Relaxed structures: amorphous La57Ti27Hf11Ta5 oxide

A learned potential made each cell by melting and quenching, and DFT then relaxed it at 0 K.

A cell of the glass, with its volume free (Hf4La20O63Ta2Ti10), relaxed in r2SCAN+rVV10:
99
Lattice="11.3086 0 0 0 11.3086 0 0 0 11.3086" pbc="T T T"
La 3.328 3.317 0.016
O 5.335 1.749 0.138
O 10.143 2.029 0.23
O 2.608 7.481 0.156
La 7.806 1.334 0.317
O 5.216 4.671 0.263
La 4.529 8.979 0.305
La 0.292 9.039 0.392
La 10.115 4.617 0.485
Hf 7.862 9.382 0.5
O 1.326 4.477 0.609
Ti 1.485 6.286 1.121
Ti 0.332 1.515 1.224
Hf 6.611 4.19 1.631
O 9.549 8.612 1.651
O 8.361 10.968 1.839
O 0.065 11.066 1.763
O 6.444 8.937 1.909
O 2.211 1.914 1.955
O 3.19 10.074 2.126
O 8.411 5.008 2.169
O 2.954 5.559 2.237
O 1.134 7.886 2.323
O 10.945 2.716 2.478
O 0.049 5.624 2.521
O 5.894 5.993 2.513
Ti 3.127 0.48 2.721
O 7.167 2.509 2.677
O 4.835 3.676 2.814
La 7.85 7.103 2.998
Hf 9.893 10.238 3.09
O 4.834 0.849 3.224
Ti 4.33 5.517 3.329
La 1.476 3.836 3.385
Ti 11.281 7.061 3.7
La 6.461 10.424 3.914
O 8.419 9.272 4.058
O 2.232 0.233 4.244
La 9.055 2.712 4.195
La 2.341 9.061 4.197
O 9.865 0.53 4.272
Hf 5.607 2.45 4.259
O 3.874 7.125 4.309
O 11.183 9.07 4.278
O 9.699 6.706 4.481
O 3.451 4.589 4.864
O 1.26 6.519 4.861
O 7.031 1.208 5.01
O 0.283 3.078 5.223
O 6.478 4.14 5.174
O 4.426 9.987 5.226
O 6.935 7.047 5.331
O 4.315 1.905 5.818
La 0.183 0.76 5.95
Ta 2.979 6.267 5.896
La 8.969 8.31 6.14
Ti 3.83 0.121 6.212
Ta 6.812 5.512 6.443
O 7.136 9.807 6.423
O 9.289 2.373 6.578
O 4.753 6.084 6.773
O 2.787 7.945 6.766
O 2.148 11.077 6.797
O 8.6 5.108 6.854
La 11.014 4.13 7.134
La 7.844 0.543 7.224
O 1.983 5.192 7.203
La 5.234 8.632 7.21
O 10.037 10.395 7.259
La 3.945 3.583 7.618
O 4.656 11.001 7.742
O 6.155 4.458 8.037
O 0.568 1.856 8.055
O 7.197 7.197 8.055
O 9.962 7.791 8.231
Ti 10.552 9.587 8.826
O 6.483 1.61 8.894
La 8.12 3.527 8.901
La 2.113 0.054 9.146
La 2.174 6.942 9.147
O 0.974 8.995 9.201
O 9.063 1.355 9.295
O 3.709 1.934 9.287
O 10.5 3.663 9.41
Ti 8.501 7.383 9.41
O 4.346 7.897 9.356
O 3.501 4.913 9.478
Ti 10.809 1.795 9.675
Ti 5.162 0.828 9.943
O 8.733 5.743 9.934
La 5.621 5.99 9.855
O 11.094 11.066 9.861
O 9.312 9.114 10.246
O 3.861 10.788 10.508
O 1.212 1.678 10.847
O 7.122 7.742 10.82
O 6.655 10.659 10.79
O 0.125 6.718 11.207
O 7.731 3.619 11.278

A cell of the glass, with its volume free (Hf4La22O66Ta2Ti10), relaxed in r2SCAN+rVV10:
104
Lattice="11.4113 0 0 0 11.4113 0 0 0 11.4113" pbc="T T T"
Ta 3.956 6.633 0.006
O 8.568 2.768 0.144
O 1.467 2.696 0.165
Ta 6.982 3.826 0.218
O 5.271 5.123 0.346
O 11.146 9.721 0.29
O 2.49 5.413 0.771
La 0.757 7.642 0.782
O 8.996 5.47 1.105
O 8.394 11.269 1.239
O 8.91 8.424 1.273
O 10.962 0.625 1.525
O 5.467 0.572 1.641
O 3.678 3.086 1.714
Hf 1.677 3.788 1.786
O 4.117 7.119 1.914
O 6.444 9.141 1.948
Hf 10.021 10.182 1.856
O 2.257 11.27 1.936
O 6.894 3.738 2.136
La 3.93 9.392 2.244
La 9.272 2.307 2.306
O 11.094 3.9 2.316
Ti 9.929 5.491 2.614
O 0.131 6.44 2.613
La 4.734 4.909 2.683
Ti 7.941 8.101 2.838
Hf 6.916 11.071 2.796
Ti 0.814 0.498 3.094
O 1.56 2.175 3.15
La 3.876 1.429 3.455
O 6.574 6.825 3.568
O 2.016 8.802 3.555
O 8.414 9.759 3.576
O 11.201 10.195 3.557
O 2.438 4.555 3.732
O 9.199 7.028 3.652
O 7.766 1.151 3.825
O 5.253 10.737 3.934
O 9.259 4.301 3.995
O 10.633 1.318 4.066
O 4.942 3.252 4.409
La 1.732 6.603 4.354
O 1.972 0.068 4.566
La 0.163 3.333 4.856
La 7.164 3.682 4.86
Ti 1.216 9.762 4.987
O 4.256 7.858 5.122
Ti 5.871 7.055 5.232
La 9.406 0.14 5.623
O 0.12 5.443 5.804
O 5.645 5.437 5.991
O 0.939 8.173 6.002
La 9.653 6.654 6.052
La 5.226 10.078 6.195
O 6.91 8.086 6.314
O 2.835 9.755 6.267
O 4.331 1.29 6.399
La 3.673 3.733 6.4
O 0.204 10.767 6.436
O 7.679 2.219 6.483
O 1.486 2.49 6.624
O 9.451 9.108 6.644
O 2.805 6.08 6.66
O 10.295 2.287 6.785
Ti 2.965 7.904 6.889
O 8.298 4.867 7.031
O 7.296 10.767 7.176
La 2.384 0.392 7.336
Ti 8.88 3.208 7.596
Ti 8.095 9.215 7.796
O 4.518 8.175 7.872
La 6.028 1.459 8.197
Ti 0.285 2.672 8.233
O 10.529 7.059 8.181
O 4.971 3.628 8.269
La 11.36 9.293 8.256
O 4.53 10.758 8.403
La 1.158 5.79 8.523
La 5.827 6.047 8.525
O 2.081 8.034 8.508
O 10.48 4.023 8.681
O 1.807 3.529 8.844
O 8.186 2.261 8.97
O 7.646 7.769 9.006
O 0.014 1.16 9.199
O 9.091 10.017 9.202
O 1.981 10.419 9.355
Hf 3.669 9.294 9.507
O 3.529 5.804 9.702
La 9.385 5.98 9.983
O 7.298 4.972 10.105
O 6.755 0.059 10.285
La 9.131 0.752 10.337
O 3.697 1.135 10.394
La 3.555 3.483 10.53
O 5.287 7.683 10.458
O 0.122 6.348 10.586
O 5.856 2.501 10.947
La 7.066 9.156 11.018
La 1.432 0.407 11.216
Ti 5.205 0.527 11.226
O 4.645 10.138 11.217
O 2.826 8.249 11.268

A cell of the glass, with its volume free (Hf4La22O66Ta2Ti10), relaxed in r2SCAN+rVV10:
104
Lattice="11.5231 0 0 0 11.5231 0 0 0 11.5231" pbc="T T T"
O 10.088 0.25 0.027
O 10.213 5.053 0.229
La 9.238 2.659 0.334
O 2.257 6.884 0.339
O 5.804 9.751 0.414
O 3.946 0.803 0.484
Ti 9.773 6.734 0.634
La 1.355 0.407 0.682
Ta 3.985 2.717 0.751
O 8.634 9.371 0.836
O 7.472 1.211 0.904
O 0.288 9.719 0.898
O 7.387 4.52 1.086
La 1.076 4.899 1.059
O 11.486 2.727 1.355
O 3.678 4.684 1.431
Ti 3.747 6.778 1.365
La 6.798 7.862 1.468
Hf 4.229 10.503 1.544
Hf 10.08 10.482 1.663
O 11.24 6.842 1.844
O 4.071 8.515 2.091
O 5.189 2.804 2.245
O 8.711 6.619 2.271
O 2.464 10.796 2.433
O 2.35 1.991 2.481
O 5.309 6.269 2.619
O 11.337 0.438 2.705
O 8.839 2.923 2.68
Ti 8.181 4.594 2.706
Ti 0.681 2.278 3.005
Ti 4.99 4.51 3.126
O 2.548 6.706 3.107
O 5.151 11.301 3.08
La 6.968 1.305 3.169
La 1.325 8.828 3.17
O 10.3 8.937 3.208
O 8.76 11.034 3.321
O 0.973 4.181 3.509
Ti 10.338 6.742 3.626
O 6.769 8.676 3.712
O 6.79 4.424 3.912
O 9.651 5.1 4.021
Hf 8.543 9.217 4.272
O 3.76 4.778 4.357
Ti 1.898 5.452 4.421
La 3.259 0.484 4.484
La 4.691 7.866 4.462
O 0.403 6.814 4.571
O 3.072 9.5 4.743
O 0.855 1.663 4.822
O 4.972 2.053 4.848
La 10.592 0.035 5.053
O 9.296 7.464 5.079
O 0.391 9.748 5.571
O 7.503 1.203 5.774
La 8.214 5.468 5.96
O 8.847 9.987 6.068
Ti 6.085 2.253 6.229
O 1.711 4.979 6.171
O 6.36 6.875 6.211
La 0.459 3.055 6.597
O 3.628 7.117 6.565
O 6.9 3.776 6.838
O 5.203 9.252 6.854
O 3.031 0.155 6.976
La 10.729 8.295 6.999
La 2.517 9.478 6.982
O 10.535 1.202 7.068
O 10.011 4.283 7.1
La 6.95 10.714 7.486
Ta 5.258 7.404 7.6
O 5.691 1.352 7.74
La 8.604 2.523 7.969
O 8.895 6.865 8.14
O 2.203 3.059 8.35
La 2.582 5.635 8.271
O 0.601 6.913 8.316
O 4.983 5.78 8.618
O 0.499 9.712 8.559
La 3.795 0.936 9.001
O 3.481 8.131 8.969
La 10.729 0.025 9.139
O 8.308 0.569 9.056
O 6.471 8.144 9.118
O 8.956 9.536 9.08
La 10.43 5.275 9.291
O 5.376 10.687 9.435
O 10.926 2.722 9.469
Ti 8.414 7.9 9.535
O 8.314 3.923 9.82
O 1.398 0.908 9.876
Ti 1.2 2.857 9.851
O 1.089 4.76 10.112
Hf 4.7 8.988 10.323
La 1.121 8.432 10.436
La 6.389 5.009 10.473
O 10.32 7.516 10.533
O 4.93 3.083 10.736
La 7.53 11.074 10.997
O 7.98 6.856 11.092
O 3.105 9.86 11.183
O 2.209 2.854 11.482
O 4.984 7.119 11.474

A cell of the glass, with its volume free (Hf4La20O63Ta2Ti10), relaxed in r2SCAN+rVV10:
99
Lattice="11.3064 0 0 0 11.3064 0 0 0 11.3064" pbc="T T T"
O 4.682 4.837 0.02
Ti 1.932 2.73 0.2
O 8.767 3.312 0.332
La 2.174 10.141 0.343
Hf 10.487 4.52 0.383
Ti 8.591 10.066 0.395
Ti 10.833 0.742 0.497
O 9.346 6.431 0.533
O 6.299 2.34 0.687
O 10.596 10.304 1.023
O 1.481 0.976 1.061
O 0.764 5.508 1.132
O 6.225 6.89 1.056
O 4.227 10.876 1.147
Ti 8.094 1.758 1.334
Hf 4.666 3.289 1.434
La 7.629 5.005 1.606
La 5.801 9.185 1.641
O 2.568 3.543 1.685
O 8.325 8.872 1.678
O 7.435 0.07 1.769
La 10.657 8.025 1.776
O 10.082 1.463 2.08
O 9.94 4.624 2.394
O 5.533 4.614 2.562
O 3.74 8.049 2.628
O 1.468 9.794 2.709
O 7.871 2.522 2.986
La 2.762 0.752 3.232
O 4.502 2.439 3.464
La 0.664 4.767 3.456
O 0.946 7.143 3.52
Ti 2.216 8.428 3.544
La 5.148 6.502 3.742
O 7.511 6.196 3.765
Ti 10.328 1.382 3.922
La 6.859 0.512 4.145
O 6.591 8.722 4.066
O 9.714 8.801 4.089
O 4.566 10.986 4.143
O 0.583 0.622 4.414
O 3.068 5.326 4.358
O 2.103 2.858 4.459
Ta 8.245 7.775 4.603
O 9.274 0.248 4.76
O 10.461 3.016 4.81
Ta 3.892 3.711 4.882
La 8.2 4.021 4.911
O 9.645 6.288 5.046
O 2.391 8.896 5.32
O 5.559 4.572 5.355
La 11.148 9.963 5.604
O 7.028 2.211 5.672
La 4.82 9.47 5.836
O 4.621 7.11 6.002
O 7.825 7.889 6.418
La 0.9 2.662 6.486
La 2.3 6.705 6.542
O 6.514 10.938 6.483
O 0.535 5.049 6.614
O 3.292 3.573 6.7
Hf 10.184 6.138 6.92
O 0.19 7.822 6.851
O 0.874 0.348 7.233
O 8.581 4.868 7.168
Hf 6.296 1.467 7.404
La 6.286 6.024 7.376
O 9.967 10.293 7.805
O 10.38 2.165 8.139
O 5.335 8.884 8.099
O 6.332 3.46 8.196
O 4.583 1.324 8.361
La 7.673 9.563 8.443
Ti 10.888 0.466 8.451
O 9.571 7.281 8.523
O 2.391 7.657 8.753
O 7.402 0.855 8.879
La 4.121 3.57 9.037
O 4.664 6.008 9
La 8.48 3.255 9.221
Ti 3.978 8.537 9.234
La 0.062 8.67 9.154
O 7.05 7.395 9.481
O 3.462 10.177 9.692
O 9.97 5.106 9.791
O 0.33 11.207 10.046
O 2.04 4.064 10.15
Ti 8.732 6.681 10.093
O 7.329 5.245 10.43
O 9.282 8.805 10.45
La 5.329 0.466 10.519
Ti 5.77 6.352 10.66
O 6.897 9.997 10.82
O 4.353 7.875 10.915
O 9.088 0.718 11.113
O 3.683 2.169 11.065
La 2.478 6.185 11.091
O 0.029 2.694 11.261
O 1.008 8.093 11.279

A cell of the glass, with its volume free (Hf4La21O62TaTi10), relaxed in r2SCAN+rVV10:
98
Lattice="11.1975 0 0 0 11.1975 0 0 0 11.1975" pbc="T T T"
O 0.444 3.576 0.059
La 7.618 6.252 0.085
O 7.381 10.82 0.088
O 9.022 4.209 0.22
O 3.549 8.892 0.416
O 2.939 2.706 0.604
Ti 0.574 10.86 0.623
O 10.265 0.702 0.677
O 8.654 8.453 0.67
O 5.809 1.993 1.036
Ti 10.44 4.907 1.098
O 3.526 6.418 1.513
La 3.783 0.514 1.557
Ti 1.396 2.978 1.604
La 4.638 4.07 1.629
O 6.17 7.546 1.588
O 0.676 6.349 1.789
Ti 4.374 8.046 1.805
Hf 7.275 9.517 1.754
O 0.847 9.745 2.052
O 5.349 9.988 2.147
O 1.283 1.287 2.197
O 9.215 5.941 2.191
La 10.311 8.107 2.211
O 10.795 3.607 2.471
O 8.761 10.478 2.719
O 2.346 3.866 2.91
O 6.516 4.355 2.959
La 10.078 1.152 3.202
O 4.698 2.25 3.335
O 3.737 8.138 3.507
O 8.264 2.421 3.736
La 2.165 6.138 3.654
O 7.424 8.578 3.679
O 3.278 0.054 3.88
La 6.442 6.428 4.096
La 9.297 4.517 4.193
Hf 6.395 2.704 4.306
O 10.265 8.994 4.368
La 2.631 2.237 4.646
O 4.239 5.284 4.6
Ti 8.539 9.784 4.631
La 1.532 9.976 4.691
La 5.041 9.769 4.751
O 6.991 10.98 4.882
O 0.634 1.001 5.025
O 0.203 5.092 5.184
O 1.455 7.68 5.309
O 9.386 0.237 5.454
O 6.706 4.318 5.503
O 8.572 6.316 5.66
O 5.431 7.516 5.949
O 4.486 2.818 6.005
O 9.912 3.048 6.209
Ti 4.78 4.604 6.213
La 10.481 7.636 6.29
O 3.339 9.711 6.252
O 6.904 1.789 6.422
O 8.337 9.234 6.415
Ti 7.692 0.11 6.706
Hf 10.766 1.032 6.806
Ti 0.116 4.22 6.826
O 1.328 2.934 6.959
La 3.095 7.574 7.029
O 0.372 10.315 7.152
O 3.452 5.199 7.309
La 7.899 3.618 7.609
La 7.109 7.287 7.573
O 5.939 4.98 7.79
O 0.331 5.972 7.761
O 6.343 10.573 7.762
La 4.904 1.326 7.878
O 8.999 0.649 7.978
O 2.799 0.682 8.27
O 9.654 7.711 8.512
O 10.27 3.992 8.578
O 0.192 1.187 8.867
O 4.707 7.097 8.868
Hf 1.449 10.572 8.883
O 8.269 5.61 9.006
O 2.466 8.818 9.021
O 4.281 3.223 9.083
Ti 10.118 5.931 9.055
Ta 4.506 5.162 9.226
La 2.025 2.772 9.493
O 7.261 2.2 9.559
O 7.044 8.297 9.705
La 4.935 9.309 9.7
La 8.956 9.64 9.7
O 2.735 5.29 9.968
O 4.914 0.417 10.225
La 9.688 2.26 10.238
O 0.095 9.679 10.434
O 1.984 0.256 10.845
Ti 6.437 1.17 10.835
O 5.586 5.132 10.789
O 10.639 6.282 10.751
La 1.887 7.176 10.961

A cell of the glass, with its volume free (Hf4La20O63Ta2Ti10), relaxed in r2SCAN+rVV10:
99
Lattice="11.3706 0 0 0 11.3706 0 0 0 11.3706" pbc="T T T"
La 7.37 3.597 0.241
Ti 10.525 9.776 0.246
O 3.085 3.664 0.713
La 4.541 5.713 0.75
O 0.593 1.463 0.929
O 7.603 5.921 0.886
O 3.206 0.477 0.952
La 9.965 5.468 1.14
La 4.491 9.545 1.116
O 9.504 11.107 1.066
La 1.084 7.544 1.236
O 10.083 8.193 1.231
O 0.814 10.058 1.269
O 3.22 7.5 1.612
O 5.82 3.994 1.944
O 7.525 8.925 1.911
Ti 7.748 10.678 1.869
Ti 2.109 3.926 2.246
O 6.089 11.344 2.31
La 4.644 1.846 2.368
O 8.713 3.595 2.425
O 0.567 4.983 2.519
O 3.278 5.057 3.014
La 1.03 0.286 3.144
O 4.907 8.682 3.204
O 2.34 2.508 3.333
La 7.118 5.478 3.326
O 9.613 6.111 3.321
O 0.966 7.643 3.646
La 9.272 8.367 3.615
O 8.282 10.716 3.639
O 3.618 11.351 3.689
La 3.328 7.307 4.03
O 10.54 1.417 4.15
Hf 9.301 3.115 4.271
O 10.661 10.127 4.322
Hf 0.115 5.866 4.438
La 5.966 10.084 4.534
O 5.217 5.858 4.726
O 4.908 2.057 4.846
O 7.244 7.609 4.93
Ti 9.491 0.139 5.073
O 7.915 4.344 5.138
O 8.293 1.654 5.241
O 10.63 4.217 5.291
Ti 3.416 0.671 5.388
La 3.707 3.927 5.446
O 1.874 5.736 5.544
O 1.744 11.124 5.489
O 10.467 7.1 5.632
Ti 5.911 6.962 6.045
O 4.782 8.389 6.129
La 0.301 9.171 6.188
O 7.756 10.587 6.229
O 2.568 2.083 6.388
O 4.703 11.182 6.375
O 10.336 11.251 6.708
La 6.606 1.706 6.862
La 9.083 5.462 6.952
O 4.404 5.688 7.178
O 6.929 6.384 7.504
O 9.605 8.748 7.599
La 0.936 0.998 7.661
O 4.907 3.13 7.706
La 2.14 5.935 7.874
Ti 8.314 10.101 7.865
O 7.559 3.72 8.041
O 1.863 10.1 7.994
O 0.587 7.719 8.17
La 4.594 9.67 8.201
Hf 5.891 4.771 8.288
O 11.07 4.955 8.265
O 6.875 9.286 8.584
O 8.001 0.446 8.66
O 3.137 7.781 8.937
O 5.322 0.509 9.04
O 2.026 3.938 9.249
Ti 10.276 8.002 9.181
O 11.13 2.232 9.346
Ti 1.761 8.874 9.316
O 9.252 6.64 9.621
O 2.227 0.943 9.732
Ta 0.204 4.109 9.803
La 3.871 2.47 9.916
O 9.308 9.352 10.121
Ta 6.826 0.52 10.23
O 5.469 4.596 10.213
O 11.28 11.129 10.38
O 0.29 8.451 10.505
O 2.686 9.776 10.697
La 7.498 7.928 10.929
O 8.312 1.515 11.026
O 0.566 5.562 11.02
Hf 10.372 1.443 11.095
O 10.107 3.571 11.153
O 5.296 7.771 11.197
Ti 1.791 0.056 11.275
O 5.792 1.823 11.257
O 6.748 10.387 11.297
